Relaxed structures: P2/c InNbO4(110) on Ia-3 Y2O3(110)

2 cells of InNbO4(110) on 1 of Y2O3(110), with [1-1-1] along [1-1-1]; the film is strained by +2.9% and −0.9% in the plane and −0.9% along its normal. The learned potential PET-MAD placed the film on the substrate, for up to three pairs of terminations. DFT then relaxed up to 6 Å on each side of the interface, with the rest of the substrate held and the rest of the film rigid, and the same atoms of each slab alone.

The interface (20 In, 20 Nb, 140 O and 40 Y atoms), relaxed in r2SCAN+rVV10:
220
Lattice="9.167 0 0 -3.0557 8.6428 0 0 0 50.4" pbc="T T F"
O 0.858 4.26 7.001
O 3.828 2.338 7.064
Y 4.315 0.217 7.19
O 6.652 5.924 7.22
O 2.449 6.985 7.262
Y 1.542 2.227 7.369
Y 4.61 6.529 7.396
Y -1.24 4.171 7.544
O 2.268 0.02 7.609
O -0.659 1.963 7.572
Y 1.724 5.346 8.711
O 5.252 7.834 8.945
O 5.252 0.819 9.01
O 4.039 5.229 8.988
Y -1.715 7.266 9.021
Y 4.409 2.998 9.1
O 6.603 3.384 9.242
O -0.465 5.402 9.244
Y 7.477 1.26 9.348
O 2.087 3.108 9.287
O 2.057 6.441 10.732
O -0.732 8.544 10.657
Y 4.379 6.633 10.778
O -0.462 2.312 10.924
Y 4.58 0.002 11.01
Y -1.515 4.332 10.996
O 6.586 6.342 11.058
Y 1.736 2.026 11.227
O 4.054 2.213 11.228
O 6.852 0.077 11.32
Y -1.329 7.422 12.617
O 6.584 3.242 12.696
O 4.05 5.587 12.705
O -0.473 5.26 12.778
Y 7.838 1.361 12.86
O 2.061 3.468 12.943
Y 1.726 5.683 12.86
O 0.862 0.806 13.024
O 0.861 7.841 13.016
Y 4.385 3.381 13.103
O 3.917 8.638 14.412
Y 7.441 4.462 14.488
O -2.329 6.713 14.494
O 3.783 1.839 14.65
Y 1.528 2.161 14.732
Y 4.583 6.482 14.732
O -0.727 2.482 14.813
O 2.329 6.251 14.969
Y 1.726 8.502 14.975
O 5.25 4.326 15.051
Y 7.838 0.94 16.359
O 2.194 3.515 16.439
O -0.862 5.123 16.447
O 0.994 0.853 16.52
Y 4.385 2.96 16.603
Y -1.726 7.282 16.603
O 0.473 7.704 16.685
O 5.638 1.08 16.767
Y 1.329 5.542 16.846
O 5.117 7.377 16.758
O 8.173 2.119 18.236
Y 1.329 2.301 18.231
O 5.385 4.231 18.155
O 2.583 6.624 18.393
Y 4.583 0 18.474
Y -1.528 4.321 18.474
O 3.529 2.018 18.555
Y 4.782 6.342 18.717
O -2.061 6.524 18.712
O 0.727 4.412 18.793
Y 4.783 3.099 20.122
O 1.024 1.257 20.182
O 0.465 7.564 20.191
O 5.639 0.934 20.261
Y 7.837 1.354 20.33
Y 1.721 5.677 20.363
O 5.118 7.799 20.406
O 6.98 3.521 20.495
O 3.909 5.13 20.492
Y -1.726 7.699 20.59
O 0.911 4.285 21.919
Y 4.4 0.132 21.989
O 3.829 2.387 22.029
O 6.8 6.195 22.132
Y 1.579 2.176 22.166
Y 4.536 6.488 22.193
O 2.296 6.776 22.299
O 8.492 1.86 22.414
Y -1.302 4.187 22.429
O 2.191 0.025 22.611
O 5.434 0.745 23.845
O 4.108 5.082 23.8
Y 1.752 5.291 23.957
O -0.432 5.526 24.038
O 6.709 3.306 24.135
Y -1.775 7.257 24.087
O 5.139 7.61 24.145
Y 4.49 2.921 24.202
Y 7.561 1.15 24.3
O 2.09 3.042 24.278
O 2.73 6.738 25.401
O -0.168 2.408 25.458
O 3.531 1.437 25.615
O 6.511 5.854 25.571
Nb 4.61 6.11 25.637
In -1.308 4.246 25.733
In 1.833 8.548 25.821
Nb 1.656 1.945 25.867
O 1.23 0.069 25.975
O 4.303 4.307 26.201
O 6.603 0.978 26.386
O 0.561 5.078 26.414
O 4.889 7.065 27.305
O 1.936 2.801 27.477
O 0.926 7.73 27.535
O 7.057 3.453 27.552
In -2.391 7.954 27.953
In 3.835 3.671 28.131
Nb 0.795 5.815 28.076
Nb 6.88 1.551 28.159
O 8.737 1.188 28.271
O 4.74 1.787 28.32
O 2.628 5.507 28.334
O -1.371 6.132 28.263
O 2.183 0.528 29.072
O 3.13 8.614 29.129
O 0.075 4.291 29.16
O 5.285 4.911 29.155
Nb 7.138 4.598 29.33
Nb 4.02 0.223 29.357
In 0.984 2.389 29.409
In 4.057 6.738 29.37
O 6.957 2.664 29.913
O 0.836 6.985 29.92
O 5.913 7.66 30.026
O 2.851 3.293 30.057
O 4.394 0.924 31.068
O -1.717 5.245 31.068
O 0.31 1.609 31.227
O 3.366 5.931 31.227
In 6.258 1.845 31.739
In 0.147 6.166 31.739
Nb 3.209 4.005 31.762
Nb -2.903 8.327 31.762
O 5.058 3.69 31.953
O 1.058 4.284 31.988
O -1.053 8.012 31.953
O 4.113 8.605 31.988
O 2.54 2.459 32.807
O 7.707 3.05 32.846
O 5.596 6.78 32.807
O 1.596 7.372 32.846
Nb 0.39 2.737 33.036
Nb 3.445 7.058 33.036
In 3.452 0.576 33.06
In 6.507 4.898 33.06
O 0.23 0.815 33.571
O 3.285 5.136 33.571
O 5.316 1.493 33.732
O -0.795 5.815 33.732
O 0.775 3.419 34.751
O 3.831 7.741 34.751
O 5.858 4.104 34.91
O -0.253 8.426 34.91
In 8.751 0.019 35.422
Nb 5.701 2.179 35.445
In 2.639 4.34 35.422
Nb -0.41 6.5 35.445
O 7.551 1.864 35.637
O 1.439 6.185 35.637
O 3.55 2.458 35.672
O 6.605 6.779 35.672
O 5.033 0.632 36.49
O 1.032 1.224 36.529
O -1.079 4.954 36.49
O 4.088 5.545 36.529
Nb 2.882 0.91 36.72
In -0.168 3.071 36.743
Nb 5.937 5.232 36.72
In 2.888 7.393 36.743
O 5.778 3.31 37.255
O -0.334 7.631 37.255
O 1.697 3.989 37.416
O 4.753 8.31 37.416
O 3.276 1.61 38.426
O 6.332 5.931 38.426
O 8.328 2.257 38.584
O 2.217 6.579 38.584
Nb 8.143 0.367 39.13
In 5.123 2.536 39.099
Nb 2.031 4.689 39.13
In -0.989 6.857 39.099
O 0.828 0.063 39.34
O 3.884 4.384 39.34
O 6.015 0.657 39.39
O -0.096 4.978 39.39
O 1.356 3.117 40.157
O 6.557 3.736 40.17
O 4.412 7.438 40.157
O 0.446 8.057 40.17
In 2.328 1.276 40.354
Nb -0.765 3.39 40.425
In 5.383 5.598 40.354
Nb 2.29 7.711 40.425
O 8.155 1.472 40.989
O 2.044 5.793 40.989
O 4.095 2.307 41.077
O -2.016 6.629 41.077
O -0.428 3.913 42.138
O 2.628 8.235 42.138
O 2.017 0.517 42.26
O 5.072 4.838 42.26
Nb 4.387 3.224 42.681
Nb -1.725 7.545 42.681
In 7.252 0.785 42.752
In 1.141 5.107 42.752
O 2.688 3.805 43.345
O 5.744 8.127 43.345
O 5.82 2.207 43.41
O -0.291 6.529 43.41

The strained slab of P2/c InNbO4(110) alone (20 In, 20 Nb and 80 O atoms), relaxed in r2SCAN+rVV10:
120
Lattice="9.167 0 0 -3.0557 8.6428 0 0 0 32" pbc="T T F"
O 0.272 2.728 6.815
O 3.328 7.05 6.815
O 3.409 1.145 6.886
O 6.465 5.466 6.886
Nb 1.708 1.716 7.548
In -1.167 4.144 7.474
Nb 4.763 6.037 7.548
In 1.889 8.466 7.474
O 1.037 0.099 7.974
O 4.093 4.421 7.974
O 6.511 1.014 8.1
O 0.399 5.335 8.1
O 1.998 2.626 9.153
O 7.097 3.457 9.25
O 5.054 6.948 9.153
O 0.986 7.778 9.25
Nb 6.855 1.537 9.815
Nb 0.743 5.859 9.815
In 3.766 3.66 9.88
In -2.345 7.981 9.88
O 8.7 1.192 10.065
O 4.733 1.811 10.077
O 2.588 5.513 10.065
O -1.378 6.133 10.077
O 2.214 0.54 10.91
O 0.08 4.272 10.854
O 5.269 4.862 10.91
O 3.136 8.594 10.854
Nb 4.068 0.24 11.105
In 0.977 2.387 11.132
Nb 7.124 4.561 11.105
In 4.032 6.709 11.132
O 6.938 2.67 11.652
O 0.827 6.991 11.652
O 2.824 3.315 11.816
O 5.88 7.636 11.816
O 4.398 0.934 12.826
O -1.713 5.255 12.826
O 0.314 1.619 12.985
O 3.37 5.94 12.985
In 6.262 1.854 13.497
Nb 3.213 4.015 13.52
In 0.151 6.176 13.497
Nb -2.899 8.336 13.52
O 5.062 3.7 13.712
O 1.061 4.293 13.747
O -1.049 8.021 13.712
O 4.117 8.615 13.747
O 2.544 2.468 14.565
O 7.711 3.06 14.604
O 5.6 6.789 14.565
O 1.599 7.381 14.604
In 3.455 0.586 14.818
Nb 0.394 2.746 14.795
In 6.511 4.907 14.818
Nb 3.449 7.067 14.795
O 0.234 0.824 15.33
O 3.289 5.146 15.33
O 5.32 1.503 15.491
O -0.791 5.824 15.491
O 0.779 3.429 16.509
O 3.835 7.75 16.509
O 5.862 4.114 16.668
O -0.249 8.435 16.668
In 8.755 0.028 17.181
Nb 5.705 2.188 17.203
In 2.643 4.349 17.181
Nb -0.407 6.51 17.203
O 7.554 1.873 17.395
O 3.554 2.467 17.43
O 1.443 6.195 17.395
O 6.609 6.788 17.43
O 5.036 0.642 18.248
O -1.075 4.963 18.248
O 1.036 1.234 18.288
O 4.091 5.555 18.288
Nb 2.886 0.92 18.478
In -0.164 3.081 18.502
Nb 5.941 5.241 18.478
In 2.892 7.402 18.502
O 5.782 3.32 19.013
O -0.33 7.641 19.013
O 1.701 3.998 19.174
O 4.756 8.319 19.174
O 3.28 1.619 20.184
O 6.335 5.941 20.184
O 8.332 2.267 20.342
O 2.22 6.588 20.342
Nb 8.147 0.377 20.889
In 5.127 2.545 20.857
Nb 2.035 4.698 20.889
In -0.985 6.867 20.857
O 0.832 0.072 21.099
O 6.019 0.666 21.148
O 3.887 4.394 21.099
O -0.092 4.988 21.148
O 1.36 3.126 21.915
O 6.561 3.745 21.929
O 4.415 7.448 21.915
O 0.45 8.067 21.929
In 2.332 1.286 22.113
In 5.387 5.607 22.113
Nb -0.761 3.399 22.183
Nb 2.294 7.721 22.183
O 8.159 1.481 22.747
O 2.048 5.803 22.747
O 4.099 2.317 22.835
O -2.013 6.638 22.835
O -0.424 3.923 23.897
O 2.632 8.244 23.897
O 2.02 0.526 24.019
O 5.076 4.848 24.019
Nb 4.391 3.233 24.439
Nb -1.721 7.555 24.439
In 7.256 0.795 24.511
In 1.145 5.116 24.511
O 2.692 3.815 25.103
O 5.748 8.136 25.103
O 5.824 2.217 25.169
O -0.287 6.538 25.169

The interface (20 In, 20 Nb, 140 O and 40 Y atoms), relaxed in r2SCAN+rVV10:
220
Lattice="9.167 0 0 -3.0557 8.6428 0 0 0 50.4" pbc="T T F"
O 5.155 0.825 7.09
Y 1.737 5.123 7.137
O 5.423 8.007 7.103
O 3.927 5.138 7.177
Y 4.38 2.929 7.338
O -0.431 5.522 7.299
O 2.05 3.072 7.423
Y -1.753 7.263 7.351
Y 7.308 1.183 7.511
O 6.492 3.27 7.485
Y 4.395 6.605 8.715
O -0.757 8.548 8.716
O 2.039 6.404 8.846
O -0.489 2.272 9
Y -1.496 4.283 8.966
Y 1.501 8.625 9.033
O 6.604 6.33 9.122
Y 1.686 2.013 9.318
O 6.793 0.095 9.369
O 4.019 2.173 9.361
Y -1.328 7.403 10.732
O 6.594 3.25 10.78
O 4.067 5.609 10.759
Y 7.82 1.367 10.943
O -0.473 5.261 10.863
O 2.052 3.471 11.029
Y 1.728 5.679 10.962
O 0.85 0.788 11.118
O 0.835 7.836 11.105
Y 4.398 3.394 11.183
O 3.917 8.638 12.492
Y 7.441 4.462 12.568
O -2.329 6.713 12.574
O 3.783 1.839 12.73
Y 1.528 2.161 12.812
Y 4.583 6.482 12.812
O -0.727 2.482 12.893
O 2.329 6.251 13.05
O 5.25 4.326 13.131
Y 1.726 8.502 13.055
Y 7.838 0.94 14.44
O 2.194 3.515 14.519
O -0.862 5.123 14.528
O 0.994 0.853 14.601
Y 4.385 2.96 14.683
Y -1.726 7.282 14.683
O 5.638 1.08 14.847
O 5.117 7.377 14.838
O 0.473 7.704 14.765
Y 1.329 5.542 14.926
O 5.385 4.231 16.235
O 8.173 2.119 16.316
Y 1.329 2.301 16.311
O 2.583 6.624 16.473
Y 4.583 0 16.554
O 3.529 2.018 16.635
Y -1.528 4.321 16.554
Y 4.782 6.342 16.797
O -2.061 6.524 16.792
O 0.727 4.412 16.873
Y 4.782 3.101 18.182
O 5.638 0.939 18.343
O 0.994 1.265 18.27
O 0.473 7.563 18.262
Y 7.838 1.361 18.425
Y 1.726 5.683 18.425
O 5.117 7.789 18.508
O 6.973 3.52 18.581
O 3.917 5.128 18.589
Y -1.726 7.703 18.669
O 0.877 4.319 19.991
Y 4.386 0.142 20.073
O 3.776 2.407 20.071
O 6.871 6.136 20.184
Y 1.524 2.165 20.289
Y 4.603 6.474 20.309
O 2.331 6.813 20.4
O 8.441 1.933 20.512
Y -1.326 4.168 20.546
O 2.202 0.012 20.611
Y 1.741 5.273 21.951
O 5.356 7.787 21.957
O 5.198 0.835 22.059
O 4.044 5.164 22.066
Y -1.672 7.252 22.132
Y 4.344 2.968 22.165
Y 7.418 1.173 22.34
O 6.566 3.391 22.309
O -0.463 5.348 22.312
O 1.987 3.012 22.372
O -0.6 8.416 23.701
O 2.119 6.418 23.889
Y 4.477 6.492 23.907
O -0.586 2.218 24.029
O 3.878 8.538 24.021
Y -1.421 4.299 24.062
Y 4.717 0.015 24.197
O 6.728 6.387 24.192
Y 1.633 1.828 24.275
O 3.888 2.231 24.284
O 3.853 4.679 25.222
O -0.21 5.627 25.343
O 0.661 0.244 25.562
Nb -1.248 7.348 25.559
In 7.807 0.85 25.686
O 5.779 1.428 25.702
In 1.814 5.264 25.656
Nb 4.795 3.078 25.834
O 6.467 3.996 25.971
O 0.404 8.248 26.112
O 1.424 3.163 26.161
O 4.433 7.347 26.278
O -1.893 6.797 27.269
O 8.318 1.898 27.445
O 3.989 2.539 27.413
O 2.212 6.166 27.473
Nb 0.915 2.628 27.949
In 7.023 4.773 27.929
In 3.97 0.423 27.982
Nb 3.997 6.922 27.998
O 6.052 0.194 28.247
O 1.806 0.996 28.198
O -0.065 4.533 28.186
O 4.874 5.242 28.172
O 6.338 2.991 29.006
O 2.115 3.781 29.036
O 5.223 8.116 29.015
O 0.238 7.318 29.071
Nb 7.29 1.378 29.266
In 4.198 3.534 29.342
Nb 1.173 5.685 29.266
In -1.877 7.84 29.263
O -0.134 2.178 29.795
O 2.918 6.447 29.829
O 7.013 5.777 29.947
O 3.974 1.458 29.956
O 6.748 0.808 30.977
O 0.637 5.129 30.977
O 1.685 0.109 31.136
O 4.741 4.43 31.136
In 0.39 3.065 31.648
In 3.446 7.386 31.648
Nb 3.448 0.899 31.671
Nb 6.504 5.22 31.671
O 2.468 2.834 31.898
O 7.417 3.581 31.863
O 5.524 7.155 31.898
O 1.306 7.902 31.863
O 4.683 2.044 32.716
O -1.428 6.366 32.716
O -0.264 1.297 32.755
O 2.792 5.619 32.755
Nb 3.704 3.979 32.946
Nb -2.407 8.301 32.946
In 6.762 1.813 32.969
In 0.65 6.134 32.969
O 2.407 0.449 33.481
O 5.463 4.771 33.481
O 0.407 4.07 33.642
O 3.463 8.392 33.642
O 3.189 3.388 34.66
O 6.245 7.71 34.66
O 7.293 2.689 34.819
O 1.182 7.01 34.819
In 2.943 1.324 35.332
In 5.998 5.645 35.332
Nb -0.111 3.479 35.354
Nb 2.945 7.801 35.354
O 0.803 1.84 35.546
O 3.859 6.162 35.546
O 5.021 1.093 35.581
O -1.091 5.414 35.581
O 7.236 0.303 36.399
O 5.344 3.878 36.439
O 1.125 4.625 36.399
O -0.767 8.199 36.439
Nb 6.257 2.238 36.629
Nb 0.146 6.56 36.629
In 0.147 0.072 36.652
In 3.203 4.393 36.652
O 8.015 3.03 37.164
O 1.904 7.351 37.164
O 2.96 2.329 37.325
O 6.016 6.651 37.325
O 5.729 1.634 38.335
O -0.383 5.955 38.335
O 0.691 0.976 38.493
O 3.747 5.297 38.493
Nb 2.411 1.781 39.04
In -0.64 3.905 39.008
Nb 5.467 6.102 39.04
In 2.415 8.227 39.008
O 3.315 0.136 39.249
O 6.371 4.457 39.249
O 1.429 3.69 39.299
O 4.485 8.012 39.299
O 7.874 2.153 40.08
O 3.668 2.942 40.066
O 1.763 6.474 40.08
O -2.444 7.263 40.066
Nb 8.815 0.529 40.334
In 5.727 2.639 40.264
Nb 2.704 4.85 40.334
In -0.384 6.96 40.264
O 1.374 1.401 40.898
O 4.43 5.722 40.898
O 5.344 0.629 40.986
O -0.767 4.95 40.986
O 8.434 0.036 42.047
O 2.322 4.358 42.047
O 6.34 3.185 42.17
O 0.228 7.507 42.17
Nb 4.577 0.048 42.59
Nb -1.534 4.37 42.59
In 1.72 2.481 42.662
In 4.776 6.803 42.662
O 3.463 1.456 43.254
O -0.098 3.357 43.319
O 6.519 5.777 43.254
O 2.958 7.678 43.319
